Relaxed structures: I41/amd Sn(110) on F-43m ZnS(110)

6 cells of Sn(110) on 4 of ZnS(110), with [001] along [1-1-2]; the film is strained by +4.4% and −1.0% in the plane and −0.9% along its normal. The learned potential PET-MAD placed the film on the substrate, for up to three pairs of terminations. DFT then relaxed up to 6 Å on each side of the interface, with the rest of the substrate held and the rest of the film rigid, and the same atoms of each slab alone.

The interface (S40Sn36Zn40), relaxed in r2SCAN+rVV10:
116
Lattice="3.7975 5.3705 0 -11.3925 5.3705 0 0 0 43.2" pbc="T T F"
S -7.597 4.121 6.78
S -3.799 4.121 6.78
S -0.002 4.121 6.78
S -7.597 9.491 6.78
Zn -5.699 3.067 7.345
Zn -1.902 3.068 7.345
Zn 1.896 3.068 7.345
Zn -5.699 8.438 7.345
Zn -7.593 5.366 8.72
Zn -3.796 5.366 8.72
Zn 0.002 5.366 8.72
Zn -7.593 10.737 8.72
S -1.898 1.343 8.821
S -9.493 6.714 8.821
S -5.695 6.714 8.821
S -1.898 6.714 8.821
Zn -5.695 2.696 10.728
Zn -1.898 2.696 10.728
Zn 1.9 2.696 10.728
S -7.594 4.047 10.678
S -3.796 4.047 10.678
S 0.001 4.047 10.678
Zn -5.695 8.066 10.728
S -7.594 9.418 10.678
Zn 0 0 12.598
S -1.899 1.343 12.598
Zn -7.595 5.37 12.598
Zn -3.797 5.37 12.598
Zn 0 5.371 12.598
S -9.494 6.713 12.598
S -5.696 6.713 12.598
S -1.899 6.713 12.598
Zn -5.696 2.685 14.497
Zn -1.899 2.685 14.497
Zn 1.899 2.685 14.497
S -7.595 4.028 14.497
S -3.797 4.028 14.497
S 0 4.028 14.497
Zn -5.696 8.056 14.497
S -7.595 9.398 14.497
Zn 0 0 16.396
S -1.899 1.343 16.396
Zn -7.595 5.37 16.396
Zn -3.797 5.37 16.396
Zn 0 5.371 16.396
S -9.494 6.713 16.396
S -5.696 6.713 16.396
S -1.899 6.713 16.396
Zn -5.696 2.685 18.294
Zn -1.899 2.685 18.294
Zn 1.899 2.685 18.294
S -7.595 4.028 18.294
S -3.797 4.028 18.294
S 0 4.028 18.294
Zn -5.696 8.056 18.294
S -7.595 9.398 18.294
Zn -0.009 0.011 20.179
S -1.902 1.361 20.213
Zn -7.586 5.378 20.177
Zn -3.79 5.357 20.205
Zn -0.006 5.392 20.172
S -9.499 6.708 20.194
S -5.684 6.707 20.193
S -1.902 6.721 20.202
S -7.594 9.35 22.025
Zn -1.894 2.727 22.11
Zn 1.878 2.706 22.078
S -7.586 4.01 22.05
S -3.805 4.038 22.136
S -0.001 4.051 22.073
Zn -5.682 8.016 22.127
Zn -1.895 8.017 22.149
Zn -7.524 5.492 23.792
Zn -3.822 5.535 23.931
Zn -0.05 5.459 23.896
S -9.54 6.661 23.943
S -1.819 1.276 23.958
Zn -7.551 10.549 23.985
S -1.911 6.804 24.101
S -5.713 6.851 24.109
Sn -4.389 3.904 26.195
Sn -7.389 4.107 26.174
Sn -7.306 9.031 26.177
Sn -0.159 4.424 26.314
Sn -1.925 2.151 26.391
Sn -9.089 6.772 26.555
Sn -0.807 6.825 27.96
Sn -0.228 0.453 28.132
Sn -5.194 8.396 28.262
Sn -6.562 5.864 28.395
Sn 1.333 3.624 28.667
Sn -3.079 4.686 28.717
Sn 0.989 6.152 30.311
Sn -1.099 3.191 30.387
Sn -9.977 4.885 30.442
Sn -3.278 7.126 30.392
Sn -8.245 7.375 30.369
Sn -5.426 4.157 30.498
Sn 0.271 1.461 32.517
Sn -4.16 2.356 32.517
Sn 2.169 4.147 32.517
Sn -2.261 5.042 32.517
Sn -6.691 5.937 32.517
Sn -4.793 8.622 32.517
Sn -1.953 1.899 34.574
Sn -0.055 4.584 34.574
Sn -4.485 5.479 34.574
Sn -8.915 6.374 34.574
Sn -2.586 8.164 34.574
Sn -7.017 9.059 34.574
Sn 1.246 2.815 36.566
Sn -3.185 3.71 36.566
Sn -7.615 4.605 36.566
Sn 3.144 5.5 36.566
Sn -1.286 6.396 36.566
Sn -5.717 7.29 36.566

The strained slab of I41/amd Sn(110) alone (Sn36), relaxed in r2SCAN+rVV10:
36
Lattice="3.7975 5.3705 0 -11.3925 5.3705 0 0 0 24" pbc="T T F"
Sn -0.348 2.704 6.923
Sn -4.774 3.607 6.929
Sn -9.208 4.496 6.925
Sn 1.554 5.389 6.92
Sn -2.886 6.276 6.915
Sn -7.318 7.167 6.914
Sn 0.257 0.394 8.8
Sn 2.159 3.078 8.793
Sn -2.271 3.972 8.803
Sn -6.71 4.864 8.804
Sn -0.382 6.656 8.789
Sn -4.814 7.546 8.788
Sn -1.737 1.326 10.94
Sn 0.18 4.021 10.944
Sn -4.253 4.916 10.946
Sn -8.693 5.805 10.945
Sn -2.365 7.595 10.939
Sn -6.794 8.488 10.941
Sn 1.055 1.955 13.008
Sn -3.375 2.85 13.008
Sn -7.806 3.745 13.008
Sn 2.954 4.64 13.008
Sn -1.476 5.535 13.008
Sn -5.907 6.43 13.008
Sn -1.169 2.392 15.063
Sn -5.599 3.287 15.063
Sn 0.73 5.077 15.063
Sn -3.7 5.972 15.063
Sn -8.131 6.867 15.063
Sn -6.232 9.553 15.063
Sn 0.131 0.623 17.056
Sn 2.03 3.309 17.056
Sn -2.4 4.204 17.056
Sn -6.831 5.099 17.056
Sn -0.502 6.889 17.056
Sn -4.932 7.784 17.056
